Relaxed point defects in NaCSO3F3 (R-3)

Each is one defect in a periodic cell, named by the atoms that it adds and removes. Nearby atoms may have rearranged, and its site needn't be the most stable one. Unless it was free, the lattice is the bulk crystal's, which may come from another functional.

O in place of one S atom (C8F24Na8O25S7, charge +1, atomic moments summing to 0.8 μB), loosely relaxed in r2SCAN+rVV10:
72
Lattice="-10.3916 0 0 -5.1958 -8.9994 0 -5.1958 -2.9998 10.3917" pbc="T T T"
F -9.921 -7.039 1.074
C -10.359 -5.868 1.146
F -11.593 -5.664 1.115
F -4.737 -7.142 1.192
F -6.498 -5.842 1.192
F -4.487 -4.97 1.194
F -9.564 -4.903 1.183
F -7.268 -2.665 1.199
F -2.07 -2.735 1.202
F -3.847 -1.456 1.187
F -9.016 -1.354 1.176
F -1.855 -0.557 1.174
F -7.008 -0.49 1.179
C -5.239 -5.985 1.645
C -2.591 -1.574 1.641
C -7.767 -1.499 1.637
S -5.237 -5.996 3.487
S -2.591 -1.551 3.484
S -7.782 -1.478 3.48
O -10.392 -5.987 3.589
O -11.101 -7.156 3.748
O -8.457 -9.31 3.831
O -13.643 -9.231 3.821
O -5.973 -7.199 3.838
O -14.223 -6.02 3.849
O -9.019 -6.021 3.761
O -11.047 -4.784 3.781
O -8.513 -2.677 3.848
O -11.574 -1.593 3.84
O -6.375 -1.507 3.843
O -5.926 -4.771 3.852
O -3.316 -2.753 3.856
Na -15.594 -9.006 5.119
Na -10.365 -9.033 5.186
Na -7.792 -7.552 5.246
Na -13.038 -4.511 5.224
Na -7.79 -4.464 5.214
Na -5.212 -3.001 5.24
Na -13.036 -7.484 5.251
Na -10.361 -2.966 5.296
O -9.713 -7.24 6.462
O -11.795 -5.989 6.486
O -9.673 -4.797 6.483
O -9.184 -10.506 6.577
O -14.394 -10.419 6.584
O -17.438 -9.335 6.568
O -12.247 -9.257 6.567
O -14.944 -7.247 6.578
O -6.65 -6.001 6.594
O -14.915 -4.81 6.568
O -12.295 -2.767 6.614
O -7.117 -2.691 6.595
S -10.386 -6.01 6.836
S -18.172 -10.529 6.945
S -12.986 -10.45 6.935
S -15.631 -6.018 6.932
C -10.381 -6.024 8.682
C -18.191 -10.484 8.786
C -12.98 -10.441 8.781
C -15.585 -5.998 8.773
F -11.106 -7.055 9.134
F -9.117 -6.144 9.112
F -10.9 -4.875 9.138
F -11.733 -10.562 9.242
F -18.728 -9.331 9.213
F -13.506 -9.274 9.229
F -14.318 -6.063 9.21
F -16.16 -4.887 9.236
F -18.9 -11.51 9.263
F -13.733 -11.445 9.257
F -16.928 -10.562 9.27
F -16.251 -7.075 9.263

O in place of one S atom (C8F24Na8O25S7, charge -1, atomic moments summing to 0.8 μB), loosely relaxed in r2SCAN+rVV10:
72
Lattice="-10.3916 0 0 -5.1958 -8.9994 0 -5.1958 -2.9998 10.3917" pbc="T T T"
F -4.749 -7.085 1.116
F -6.505 -5.78 1.129
F -3.847 -1.481 1.142
F -1.858 -0.573 1.122
F -4.499 -4.913 1.193
F -7.253 -2.654 1.224
F -2.066 -2.749 1.155
F -8.997 -1.334 1.2
F -6.986 -0.485 1.216
F -9.577 -4.881 1.34
F -11.51 -5.851 1.539
F -9.684 -7.034 1.614
C -5.262 -5.943 1.601
C -2.589 -1.596 1.596
C -7.746 -1.486 1.674
C -10.246 -5.877 1.913
S -5.279 -5.993 3.438
O -10.178 -5.709 3.379
S -2.59 -1.568 3.434
S -7.784 -1.496 3.515
O -10.828 -4.448 3.642
O -8.782 -5.74 3.7
O -8.492 -9.351 3.772
O -11.481 -7.597 3.822
O -6.023 -7.199 3.757
O -14.274 -6.083 3.799
O -5.925 -4.757 3.836
O -3.296 -2.782 3.806
O -8.516 -2.696 3.85
O -11.577 -1.559 3.797
O -13.673 -9.277 3.88
O -6.387 -1.566 3.9
Na -12.778 -4.696 4.773
Na -7.959 -7.438 4.989
Na -15.633 -8.981 5.092
Na -10.425 -8.995 5.143
Na -7.815 -4.436 5.197
Na -10.354 -2.985 5.242
Na -5.147 -3.032 5.246
Na -13.03 -7.526 5.331
O -17.512 -9.243 6.458
O -9.706 -7.191 6.48
O -6.616 -5.977 6.532
O -11.793 -5.91 6.52
O -14.836 -4.854 6.509
O -12.309 -2.691 6.524
O -14.408 -10.464 6.567
O -9.215 -10.471 6.554
O -14.962 -7.284 6.552
O -9.658 -4.753 6.595
O -7.123 -2.733 6.632
O -12.278 -9.301 6.701
S -18.189 -10.46 6.868
S -15.602 -6.025 6.888
S -10.389 -5.975 6.87
S -13.018 -10.51 6.988
C -18.157 -10.404 8.71
C -15.579 -6.017 8.728
C -10.402 -6.049 8.708
C -13.112 -10.549 8.823
F -16.889 -10.479 9.144
F -18.698 -9.253 9.142
F -11.131 -7.1 9.123
F -13.852 -11.596 9.222
F -18.856 -11.433 9.217
F -16.3 -7.045 9.205
F -9.145 -6.191 9.165
F -14.315 -6.127 9.168
F -16.099 -4.865 9.184
F -10.927 -4.924 9.222
F -11.879 -10.665 9.341
F -13.677 -9.418 9.277

Na in place of one F atom (C8F23Na9O24S8, charge +2), loosely relaxed in r2SCAN+rVV10:
72
Lattice="-10.3916 0 0 -5.1958 -8.9994 0 -5.1958 -2.9998 10.3917" pbc="T T T"
Na -10.36 -8.702 0.269
F -6.404 -5.907 1.129
F -7.27 -2.654 1.079
F -2.069 -2.727 1.137
F -3.85 -1.456 1.069
F -9.095 -1.45 1.11
F -1.856 -0.551 1.081
F -7.138 -0.472 1.119
F -4.61 -7.16 1.164
F -9.688 -6.803 1.237
F -11.568 -5.678 1.244
F -4.424 -4.979 1.16
F -9.663 -4.625 1.439
C -5.154 -6.021 1.61
C -7.859 -1.556 1.574
C -2.562 -1.571 1.567
C -10.343 -5.715 1.767
S -5.189 -5.999 3.443
S -7.82 -1.542 3.415
S -2.622 -1.508 3.407
S -10.417 -5.932 3.591
O -8.523 -9.266 3.685
O -6.401 -1.559 3.726
O -13.689 -9.308 3.772
O -11.126 -7.182 3.799
O -5.898 -7.218 3.786
O -14.179 -6.008 3.823
O -5.896 -4.781 3.793
O -8.529 -2.746 3.798
O -3.343 -2.705 3.787
O -11.616 -1.502 3.791
O -9.025 -5.975 3.994
O -11.126 -4.757 4.054
Na -10.418 -9.067 5.033
Na -15.596 -8.988 5.114
Na -13.059 -7.534 5.144
Na -7.743 -7.545 5.101
Na -13.097 -4.474 5.201
Na -7.742 -4.49 5.186
Na -5.219 -3.019 5.168
Na -10.409 -2.919 5.217
O -9.213 -10.483 6.491
O -14.391 -10.437 6.54
O -17.481 -9.3 6.51
O -12.25 -9.265 6.531
O -14.937 -7.24 6.521
O -7.115 -2.704 6.524
O -9.73 -7.271 6.559
O -6.669 -6.04 6.557
O -14.958 -4.803 6.55
O -12.317 -2.742 6.578
O -11.848 -6.044 6.694
S -18.206 -10.5 6.876
S -12.981 -10.47 6.883
S -15.647 -6.032 6.906
O -9.727 -4.832 6.862
S -10.448 -6.058 6.967
C -10.228 -6.698 8.642
C -18.269 -10.456 8.715
C -12.973 -10.465 8.722
C -15.624 -6.051 8.745
F -18.801 -9.308 9.149
F -11.031 -7.543 9.138
F -18.962 -11.489 9.19
F -13.75 -11.507 9.171
F -11.742 -10.632 9.197
F -16.992 -10.539 9.212
F -13.501 -9.333 9.2
F -16.347 -7.088 9.2
F -14.359 -6.175 9.181
F -16.145 -4.91 9.218
F -9.152 -6.513 9.29

Na in place of one F atom (C8F23Na9O24S8, charge -2), loosely relaxed in r2SCAN+rVV10:
72
Lattice="-10.3916 0 0 -5.1958 -8.9994 0 -5.1958 -2.9998 10.3917" pbc="T T T"
F -9.901 -7.216 1.143
F -9.678 -5.042 1.12
F -4.572 -7.071 1.176
F -11.674 -5.937 1.153
F -6.378 -5.838 1.165
F -4.407 -4.892 1.233
F -7.288 -2.681 1.194
F -9.047 -1.382 1.198
F -7.043 -0.509 1.157
C -10.415 -6.061 1.599
C -5.125 -5.938 1.642
F -12.389 -2.635 1.573
C -7.79 -1.522 1.643
F -3.85 -1.483 1.578
F -1.927 -0.456 1.563
C -2.591 -1.526 2.107
S -10.397 -6.033 3.438
S -5.175 -5.99 3.483
S -7.766 -1.502 3.485
O -13.645 -9.271 3.841
O -11.112 -7.241 3.805
O -5.893 -7.206 3.801
O -8.986 -6.024 3.771
O -11.088 -4.81 3.779
O -8.477 -2.715 3.846
O -6.365 -1.518 3.837
O -14.171 -6.018 3.883
O -5.885 -4.779 3.855
O -8.537 -9.202 3.989
O -3.342 -2.84 4.01
O -11.46 -1.521 3.995
S -2.589 -1.522 4.031
Na -15.56 -8.992 5.179
Na -10.385 -8.985 5.231
Na -7.797 -7.477 5.192
Na -12.953 -4.519 5.234
Na -7.831 -4.548 5.21
Na -10.381 -3.053 5.16
Na -5.186 -3.026 5.242
Na -12.951 -7.488 5.278
S -18.16 -10.455 6.344
O -9.293 -10.501 6.448
O -17.391 -9.14 6.426
O -9.684 -7.195 6.483
O -11.796 -5.996 6.544
O -6.578 -5.985 6.542
O -12.185 -2.79 6.516
O -14.4 -10.549 6.605
O -12.296 -9.335 6.581
O -14.881 -7.241 6.597
O -14.849 -4.812 6.64
O -9.698 -4.765 6.571
O -7.103 -2.775 6.574
S -12.99 -10.554 6.943
S -15.581 -6.021 6.955
S -10.388 -6.011 6.993
C -18.198 -10.358 8.328
Na -11.369 -3.529 8.54
C -12.976 -10.569 8.785
C -15.654 -6.053 8.794
C -10.506 -5.825 8.818
F -18.744 -11.492 8.94
F -16.906 -10.312 8.9
F -8.454 -9.309 8.861
F -13.739 -11.59 9.227
F -11.732 -10.723 9.246
F -16.378 -7.096 9.212
F -11.165 -7.005 9.227
F -16.204 -4.918 9.25
F -13.486 -9.418 9.251
F -14.404 -6.162 9.285
F -9.185 -6.027 9.25

Na in place of one F atom (C8F23Na9O24S8, charge -4), loosely relaxed in r2SCAN+rVV10:
72
Lattice="-10.3916 0 0 -5.1958 -8.9994 0 -5.1958 -2.9998 10.3917" pbc="T T T"
F -9.851 -7.342 1.149
F -11.646 -6.091 1.099
F -6.347 -5.967 1.144
F -9.665 -5.171 1.058
F -14.927 -7.187 1.217
F -4.384 -5.008 1.206
F -7.152 -2.505 1.547
F -7.32 -9.407 1.562
F -12.331 -9.323 1.626
C -10.388 -6.187 1.566
C -5.103 -6.05 1.645
F -2.067 -2.585 1.567
F -3.984 -1.542 1.634
F -9.028 -1.402 1.57
C -2.715 -1.509 2.128
C -7.774 -1.432 2.123
S -10.402 -6.081 3.403
S -5.175 -6.027 3.488
O -8.993 -6.053 3.747
O -11.12 -4.854 3.677
O -11.097 -7.273 3.821
O -5.896 -7.23 3.838
O -5.884 -4.808 3.806
O -14.172 -6.034 3.888
O -8.498 -2.853 3.931
O -13.766 -9.198 4.045
O -8.611 -9.212 4.036
O -3.307 -2.861 4.028
O -6.287 -1.478 4.025
O -11.503 -1.434 3.952
S -7.794 -1.508 4.052
S -2.616 -1.503 4.052
Na -10.416 -3.052 4.955
Na -7.843 -7.494 5.221
Na -7.818 -4.558 5.182
Na -5.193 -3.027 5.206
Na -15.587 -9.036 5.297
Na -12.975 -7.509 5.267
Na -12.961 -4.53 5.284
Na -10.403 -9.015 5.366
S -13.002 -10.586 6.382
S -18.158 -10.503 6.383
O -9.748 -4.782 6.409
O -14.536 -10.672 6.495
O -9.274 -10.588 6.51
O -17.457 -9.15 6.478
O -12.312 -9.228 6.491
O -11.827 -6.021 6.537
O -7.035 -2.901 6.455
O -12.122 -2.802 6.474
O -9.689 -7.192 6.571
O -6.611 -6.005 6.55
O -14.884 -4.819 6.624
O -14.911 -7.24 6.671
S -15.618 -6.015 6.974
S -10.421 -5.98 6.969
Na -10.418 -3.092 8.022
C -12.951 -10.568 8.349
C -18.152 -10.484 8.354
C -15.721 -5.974 8.812
C -10.473 -5.538 8.754
F -11.704 -10.577 8.885
F -16.851 -10.414 8.902
F -13.59 -9.49 8.916
F -18.799 -9.429 8.917
F -8.393 -2.672 8.943
F -13.486 -2.605 8.933
F -9.157 -5.862 9.175
F -5.906 -4.838 9.223
F -16.445 -7.017 9.254
F -11.245 -6.55 9.342
F -14.485 -6.054 9.332

Na in place of one F atom (C8F23Na9O24S8, charge -1, atomic moments summing to 0.7 μB), loosely relaxed in r2SCAN+rVV10:
72
Lattice="-10.3916 0 0 -5.1958 -8.9994 0 -5.1958 -2.9998 10.3917" pbc="T T T"
F -9.709 -5.04 1.133
F -9.929 -7.216 1.165
F -4.562 -7.087 1.213
F -11.703 -5.936 1.188
F -6.368 -5.854 1.179
F -7.28 -2.658 1.198
F -2.034 -2.683 1.243
F -3.881 -1.504 1.247
F -9.031 -1.35 1.196
F -7.023 -0.487 1.186
F -1.938 -0.497 1.214
F -4.398 -4.904 1.251
C -10.44 -6.055 1.62
C -5.12 -5.95 1.662
C -2.615 -1.56 1.693
C -7.78 -1.504 1.652
S -10.404 -6.038 3.457
S -5.174 -5.977 3.503
S -7.781 -1.494 3.497
S -2.59 -1.533 3.521
O -8.492 -9.304 3.848
O -11.105 -7.252 3.829
O -5.888 -7.199 3.829
O -8.99 -6.036 3.783
O -11.095 -4.813 3.813
O -11.56 -1.526 3.841
O -13.666 -9.268 3.859
O -14.17 -5.991 3.905
O -5.886 -4.764 3.868
O -3.292 -2.755 3.886
O -8.5 -2.705 3.85
O -6.378 -1.516 3.862
Na -15.598 -9.002 5.222
Na -7.794 -7.51 5.231
Na -7.842 -4.548 5.216
Na -10.418 -3.04 5.201
Na -10.365 -9.009 5.29
Na -12.952 -7.482 5.281
Na -12.948 -4.48 5.314
Na -5.179 -3.013 5.282
O -9.666 -7.196 6.471
O -6.58 -5.983 6.542
O -14.424 -10.543 6.605
O -9.308 -10.521 6.62
O -12.317 -9.331 6.582
O -17.41 -9.155 6.575
O -14.88 -7.232 6.592
O -11.787 -6.007 6.559
O -14.851 -4.802 6.627
O -9.706 -4.764 6.58
O -7.126 -2.769 6.573
S -18.171 -10.475 6.655
O -12.163 -2.804 6.733
S -13.011 -10.549 6.943
S -15.582 -6.013 6.948
S -10.38 -6.021 7.001
C -18.2 -10.359 8.536
Na -11.08 -3.481 8.643
C -13.006 -10.558 8.783
C -15.64 -6.034 8.786
C -10.453 -5.853 8.826
F -8.454 -9.293 9.014
F -18.75 -11.473 9.116
F -16.909 -10.305 9.059
F -13.786 -11.581 9.218
F -16.37 -7.072 9.211
F -11.125 -7.01 9.243
F -9.119 -6.084 9.218
F -16.187 -4.89 9.226
F -11.769 -10.734 9.252
F -13.51 -9.411 9.254
F -14.394 -6.14 9.279

Na in place of one O atom (C8F24Na9O23S8, charge +1), loosely relaxed in r2SCAN+rVV10:
72
Lattice="-10.3916 0 0 -5.1958 -8.9994 0 -5.1958 -2.9998 10.3917" pbc="T T T"
F -11.473 -6.005 1.129
F -9.469 -5.129 1.096
F -4.651 -5.031 1.065
F -2.02 -2.599 1.095
F -9.705 -7.302 1.238
F -4.873 -7.209 1.163
F -6.642 -5.929 1.236
F -7.279 -2.665 1.193
F -9.081 -1.42 1.184
F -3.75 -1.265 1.21
F -7.103 -0.485 1.177
F -1.733 -0.428 1.207
C -10.183 -6.127 1.626
C -5.379 -6.061 1.612
C -7.821 -1.52 1.635
C -2.497 -1.425 1.627
Na -13.019 -4.613 2.023
S -5.214 -5.971 3.447
S -10.315 -5.936 3.49
S -2.465 -1.585 3.468
S -7.812 -1.498 3.475
O -14.151 -5.916 3.648
O -3.074 -2.905 3.691
O -13.693 -9.269 3.837
O -11.067 -7.184 3.828
O -5.878 -4.741 3.818
O -11.455 -1.539 3.828
O -6.401 -1.516 3.825
O -8.454 -9.469 3.926
O -5.839 -7.187 3.91
O -8.875 -6.047 3.86
O -8.528 -2.706 3.857
Na -12.957 -7.499 5.143
Na -10.391 -8.967 5.154
Na -7.804 -7.518 5.236
Na -7.771 -4.499 5.191
Na -5.222 -2.931 5.215
Na -15.545 -8.958 5.262
Na -10.294 -2.898 5.386
Na -13.072 -4.467 5.509
O -14.853 -7.124 6.518
O -11.795 -6.006 6.49
O -9.691 -4.797 6.477
O -7.116 -2.69 6.544
O -9.175 -10.469 6.565
O -14.367 -10.383 6.642
O -12.216 -9.255 6.559
O -17.456 -9.238 6.598
O -9.693 -7.229 6.601
O -6.635 -6.024 6.575
O -14.995 -4.697 6.602
O -12.252 -2.668 6.582
S -18.167 -10.453 6.947
S -12.947 -10.447 6.947
S -15.624 -5.966 6.935
S -10.396 -5.998 6.891
C -10.463 -5.901 8.729
C -18.164 -10.488 8.792
C -12.879 -10.468 8.781
C -15.616 -6.009 8.776
F -11.012 -4.737 9.095
F -18.91 -11.514 9.219
F -13.606 -11.501 9.236
F -16.908 -10.638 9.228
F -11.611 -10.606 9.196
F -16.359 -7.041 9.216
F -11.197 -6.915 9.204
F -14.362 -6.153 9.218
F -9.22 -5.982 9.237
F -16.129 -4.865 9.249
F -18.669 -9.341 9.28
F -13.386 -9.325 9.263

Na in place of one O atom (C8F24Na9O23S8, charge -1), loosely relaxed in r2SCAN+rVV10:
72
Lattice="-10.3916 0 0 -5.1958 -8.9994 0 -5.1958 -2.9998 10.3917" pbc="T T T"
F -9.593 -5.261 0.988
F -4.493 -5.126 1.035
F -4.721 -7.298 1.142
F -6.49 -6.013 1.136
F -7.388 -2.519 1.099
F -10.068 -7.383 1.197
F -11.681 -5.893 1.195
F -9.199 -1.298 1.211
F -7.235 -0.338 1.157
F -3.545 -1.798 1.533
F -7.018 -9.457 1.614
C -10.384 -6.158 1.596
C -5.237 -6.149 1.565
F -11.913 -2.624 1.644
C -7.926 -1.393 1.609
C -2.339 -1.576 2.158
Na -13.084 -4.364 2.258
S -5.165 -6.032 3.403
S -7.824 -1.457 3.447
S -10.368 -5.913 3.466
O -14.121 -5.973 3.676
O -8.906 -5.987 3.749
O -5.851 -4.793 3.711
O -6.402 -1.479 3.725
O -8.508 -2.687 3.807
O -8.523 -9.339 3.929
O -13.68 -9.241 3.885
O -11.079 -7.157 3.891
O -5.813 -7.227 3.867
O -13.463 -3.011 4.008
S -2.44 -1.57 4.125
O -11.31 -1.473 4.07
Na -5.157 -2.948 5.008
Na -7.837 -7.529 5.065
Na -7.753 -4.499 5.088
Na -10.35 -9.002 5.162
Na -12.942 -7.484 5.201
Na -15.544 -8.948 5.355
Na -10.262 -2.894 5.386
Na -13.107 -4.41 5.765
O -9.273 -10.58 6.392
O -17.481 -9.094 6.448
O -9.661 -4.815 6.415
O -7.07 -2.7 6.444
S -18.152 -10.451 6.452
O -14.88 -7.09 6.548
O -6.709 -6.054 6.486
O -12.177 -9.26 6.577
O -9.682 -7.237 6.619
O -11.775 -6.005 6.578
O -15.122 -4.681 6.635
O -12.092 -2.697 6.596
O -14.307 -10.407 6.696
S -12.879 -10.478 6.932
S -15.724 -5.967 6.921
S -10.356 -5.996 6.899
C -18.269 -10.371 8.361
C -10.343 -5.806 8.732
C -12.739 -10.59 8.763
F -8.617 -9.315 8.822
C -15.821 -6.032 8.76
F -18.843 -11.487 8.904
F -17.045 -10.253 8.957
F -11.462 -10.715 9.138
F -10.865 -4.622 9.072
F -13.433 -11.652 9.202
F -16.514 -7.11 9.154
F -9.084 -5.885 9.192
F -6.025 -4.926 9.223
F -13.256 -9.475 9.31
F -11.074 -6.786 9.291
F -14.576 -6.107 9.263

Na in place of one O atom (C8F24Na9O23S8, charge -3), loosely relaxed in r2SCAN+rVV10:
72
Lattice="-10.3916 0 0 -5.1958 -8.9994 0 -5.1958 -2.9998 10.3917" pbc="T T T"
F -11.838 -5.707 0.703
F -9.766 -4.86 0.796
F -4.571 -7.09 1.1
F -6.338 -5.802 1.067
F -10.091 -6.957 1.227
F -4.338 -4.916 1.189
F -7.317 -2.549 1.158
F -9.112 -1.301 1.214
F -7.137 -0.367 1.167
F -12.178 -2.726 1.543
F -1.947 -0.551 1.526
C -5.111 -5.958 1.568
C -10.606 -5.713 1.551
F -3.748 -1.775 1.562
C -7.84 -1.406 1.63
C -2.501 -1.653 2.101
Na -12.522 -4.689 2.588
S -5.169 -5.993 3.412
S -7.786 -1.435 3.472
O -5.858 -7.216 3.744
O -14.155 -5.98 3.797
O -5.888 -4.783 3.757
O -8.472 -2.657 3.84
O -6.373 -1.445 3.787
O -8.556 -9.393 3.906
O -13.66 -9.218 3.879
O -9.041 -5.881 4.028
O -13.479 -3.076 4.006
O -11.349 -1.546 3.968
O -11.195 -7.178 4.11
S -2.482 -1.627 4.059
S -10.507 -5.856 4.422
Na -7.88 -7.54 5.008
Na -5.144 -2.977 5.012
Na -15.575 -8.979 5.209
Na -10.324 -8.975 5.234
Na -7.784 -4.486 5.199
Na -10.274 -2.99 5.303
Na -12.956 -7.516 5.397
Na -13.047 -4.473 5.776
O -17.458 -9.135 6.349
O -9.251 -10.625 6.37
S -18.126 -10.493 6.384
O -6.71 -6.073 6.445
O -14.926 -7.154 6.522
O -12.065 -2.727 6.547
O -7.045 -2.731 6.512
O -14.3 -10.435 6.599
O -9.586 -7.278 6.582
O -15.099 -4.732 6.562
O -12.164 -9.304 6.657
S -10.335 -5.983 6.677
O -9.579 -4.663 6.652
O -11.861 -6.027 6.761
S -15.73 -5.997 6.879
S -12.898 -10.515 6.955
C -18.201 -10.388 8.291
C -10.243 -6.008 8.564
C -15.796 -6.034 8.707
C -12.898 -10.62 8.793
F -8.516 -9.318 8.753
F -18.802 -11.493 8.854
F -16.967 -10.311 8.852
F -8.964 -6.023 9.032
F -16.481 -7.1 9.1
F -10.857 -7.102 9.107
F -10.841 -4.921 9.123
F -13.652 -11.647 9.196
F -11.638 -10.8 9.232
F -14.538 -6.075 9.176
F -5.998 -4.917 9.163
F -13.381 -9.479 9.299

Na in place of one O atom (C8F24Na9O23S8, charge +2, atomic moments summing to 0.7 μB), loosely relaxed in r2SCAN+rVV10:
72
Lattice="-10.3916 0 0 -5.1958 -8.9994 0 -5.1958 -2.9998 10.3917" pbc="T T T"
F -9.911 -7.131 0.845
F -4.951 -5.182 0.974
F -11.542 -5.703 1.147
F -9.468 -4.996 1.057
F -4.893 -7.356 1.235
F -7.266 -2.676 1.204
F -1.858 -2.481 1.159
F -9.097 -1.476 1.216
F -3.623 -1.186 1.191
F -7.142 -0.493 1.223
F -6.82 -9.305 1.326
F -6.795 -6.277 1.393
C -10.248 -5.992 1.401
C -5.492 -6.246 1.652
C -7.838 -1.552 1.663
C -2.387 -1.324 1.68
Na -13.433 -4.341 1.807
S -10.138 -6.232 3.327
S -5.208 -6.009 3.456
S -7.833 -1.555 3.505
S -2.469 -1.509 3.512
O -10.995 -7.367 3.63
O -14.138 -5.89 3.572
O -8.731 -6.244 3.674
O -3.145 -2.807 3.676
O -5.888 -4.777 3.799
O -6.419 -1.546 3.849
O -13.724 -9.334 3.884
O -8.529 -2.775 3.895
O -8.435 -9.368 3.955
O -5.756 -7.214 4.033
O -11.484 -1.54 3.957
Na -13.045 -7.537 5.145
Na -10.37 -9.103 5.248
Na -5.213 -2.956 5.196
Na -7.665 -4.464 5.28
Na -15.531 -8.98 5.397
Na -7.695 -7.594 5.393
Na -13.118 -4.407 5.467
Na -10.269 -2.826 5.509
O -11.772 -6.007 6.247
O -9.658 -4.841 6.289
O -9.699 -7.261 6.459
O -9.134 -10.552 6.562
O -12.209 -9.209 6.571
O -14.842 -7.126 6.61
O -14.998 -4.702 6.573
O -7.066 -2.647 6.588
O -17.43 -9.321 6.715
S -10.396 -6.018 6.72
O -6.632 -6.028 6.658
O -12.225 -2.753 6.696
O -14.327 -10.371 6.758
S -18.151 -10.539 7.033
S -12.897 -10.41 7.011
S -15.611 -5.954 6.986
C -10.526 -5.889 8.562
C -12.756 -10.397 8.834
C -15.546 -5.902 8.822
C -18.272 -10.554 8.869
F -11.076 -4.72 8.896
F -11.274 -6.895 9.02
F -9.291 -5.972 9.089
F -11.471 -10.5 9.199
F -14.279 -6.013 9.233
F -19.035 -11.573 9.267
F -13.443 -11.432 9.341
F -18.805 -9.395 9.303
F -13.265 -9.25 9.309
F -16.264 -6.93 9.319
F -16.068 -4.75 9.257
F -17.041 -10.683 9.383

C in place of one F atom (C9F23Na8O24S8, charge +1), loosely relaxed in r2SCAN+rVV10:
72
Lattice="-10.3916 0 0 -5.1958 -8.9994 0 -5.1958 -2.9998 10.3917" pbc="T T T"
F -7.224 -2.388 0.985
F -6.28 -6.14 1.107
F -4.32 -5.171 1.08
F -3.741 -1.463 1.056
F -9.083 -1.242 1.105
F -1.81 -0.429 1.118
F -12.351 -9.21 1.194
F -14.851 -7.348 1.235
F -9.936 -6.956 1.179
F -12.28 -2.615 1.16
F -11.682 -5.644 1.317
F -9.668 -4.791 1.35
C -5.03 -6.191 1.59
C -2.485 -1.489 1.567
C -7.83 -1.313 1.552
C -10.422 -5.834 1.722
S -5.079 -6.041 3.416
S -7.803 -1.474 3.38
S -2.56 -1.455 3.401
S -10.385 -5.985 3.562
O -8.51 -9.258 3.727
O -5.734 -4.764 3.652
O -8.517 -2.71 3.658
O -6.39 -1.532 3.709
O -13.679 -9.279 3.842
O -5.851 -7.19 3.849
O -14.08 -6.061 3.83
O -3.222 -2.694 3.765
O -11.554 -1.39 3.789
O -11.114 -7.199 3.861
O -8.972 -6.047 3.904
O -11.033 -4.774 4.046
Na -7.628 -4.487 4.842
Na -10.385 -2.858 5.032
Na -10.391 -9.056 5.077
Na -5.149 -2.999 5.066
Na -15.561 -8.959 5.214
Na -7.754 -7.541 5.168
Na -13.008 -4.489 5.209
Na -12.994 -7.528 5.256
O -9.152 -10.545 6.412
O -7.107 -2.81 6.38
O -14.381 -10.555 6.529
O -12.253 -9.369 6.469
O -17.465 -9.286 6.515
O -6.646 -5.936 6.473
O -14.913 -4.75 6.5
O -12.214 -2.72 6.544
O -9.721 -7.317 6.559
O -14.94 -7.185 6.551
O -11.809 -6.039 6.682
S -12.957 -10.588 6.825
S -18.162 -10.512 6.856
S -15.637 -5.952 6.872
S -10.354 -6.03 6.868
C -12.857 -10.652 8.659
C -18.283 -10.474 8.689
C -15.681 -5.92 8.712
F -11.574 -10.642 9.037
C -10.294 -6.294 9.038
F -8.707 -9.478 9.058
F -5.854 -4.78 9.139
F -8.246 -2.783 9.097
F -13.591 -2.642 9.12
F -17.076 -10.279 9.236
F -13.488 -9.6 9.191
F -16.386 -6.965 9.167
F -14.427 -5.995 9.185
O -10.797 -3.852 9.237
F -11.201 -7.208 9.339
F -9.056 -6.671 9.327
C -10.608 -4.957 9.46

C in place of one F atom (C9F23Na8O24S8, charge -1), loosely relaxed in r2SCAN+rVV10:
72
Lattice="-10.3916 0 0 -5.1958 -8.9994 0 -5.1958 -2.9998 10.3917" pbc="T T T"
F -9.972 -7.02 0.922
F -6.338 -6.025 1.118
F -11.687 -5.671 1.058
F -9.657 -4.862 1.06
F -7.505 -2.529 1.131
F -12.619 -9.34 1.246
F -14.962 -7.309 1.238
F -4.34 -5.136 1.197
F -12.272 -2.585 1.185
F -3.582 -1.201 1.202
F -9.344 -1.373 1.34
F -1.548 -0.428 1.331
C -10.427 -5.885 1.477
C -5.107 -6.143 1.637
C -8.047 -1.437 1.687
C -2.355 -1.44 1.69
S -10.392 -6.003 3.311
S -5.178 -6.082 3.471
S -7.88 -1.532 3.509
S -2.483 -1.545 3.514
O -11.142 -7.216 3.575
O -8.973 -6.079 3.608
O -11.036 -4.769 3.717
O -6.446 -1.584 3.742
O -8.377 -9.32 3.849
O -5.893 -7.288 3.844
O -5.888 -4.849 3.768
O -3.257 -2.748 3.766
O -14.174 -6.076 3.863
O -8.582 -2.741 3.884
O -13.707 -9.302 3.952
O -11.499 -1.599 3.964
Na -10.412 -9.028 4.962
Na -7.839 -4.605 5.11
Na -12.92 -4.539 5.144
Na -5.199 -3.056 5.122
Na -12.89 -7.517 5.24
Na -7.844 -7.498 5.197
Na -15.582 -9.046 5.327
Na -10.394 -3.164 5.434
O -9.778 -7.377 6.207
O -11.777 -5.983 6.341
O -9.255 -10.517 6.442
O -9.574 -4.96 6.432
O -12.228 -9.387 6.5
O -6.555 -6.026 6.493
O -14.844 -4.802 6.502
O -7.084 -2.822 6.518
O -17.53 -9.302 6.575
O -14.843 -7.24 6.597
O -12.361 -2.738 6.602
O -14.358 -10.557 6.66
S -12.928 -10.584 6.913
S -18.269 -10.51 6.897
S -10.376 -6.169 6.911
S -15.553 -6.008 6.886
C -12.791 -10.564 8.748
C -18.416 -10.46 8.727
C -15.609 -5.939 8.721
F -11.505 -10.679 9.116
F -8.722 -9.369 9.092
F -16.164 -4.782 9.12
F -19.056 -11.554 9.172
F -13.279 -9.406 9.219
F -16.347 -6.962 9.183
F -14.372 -6.026 9.229
F -13.486 -11.58 9.282
F -17.199 -10.401 9.275
C -10.731 -4.342 9.548
F -8.955 -5.917 9.611
C -10.243 -5.591 9.61
F -11.036 -6.655 9.774
